Relaxed crystal structures

Y2S3 (R-3c), relaxed in SCAN:
{"group": "R-3c", "cell": {"a": 6.884, "c": 18.506}, "sites": [["Y", "12c", 0, 0, 0.1497], ["S", "18e", 0.3015, 0, 0.25]]}

Sr3As2 (R-3c), relaxed in SCAN:
{"group": "R-3c", "cell": {"a": 7.872, "c": 20.557}, "sites": [["As", "12c", 0, 0, 0.1446], ["Sr", "18e", 0.293, 0, 0.25]]}
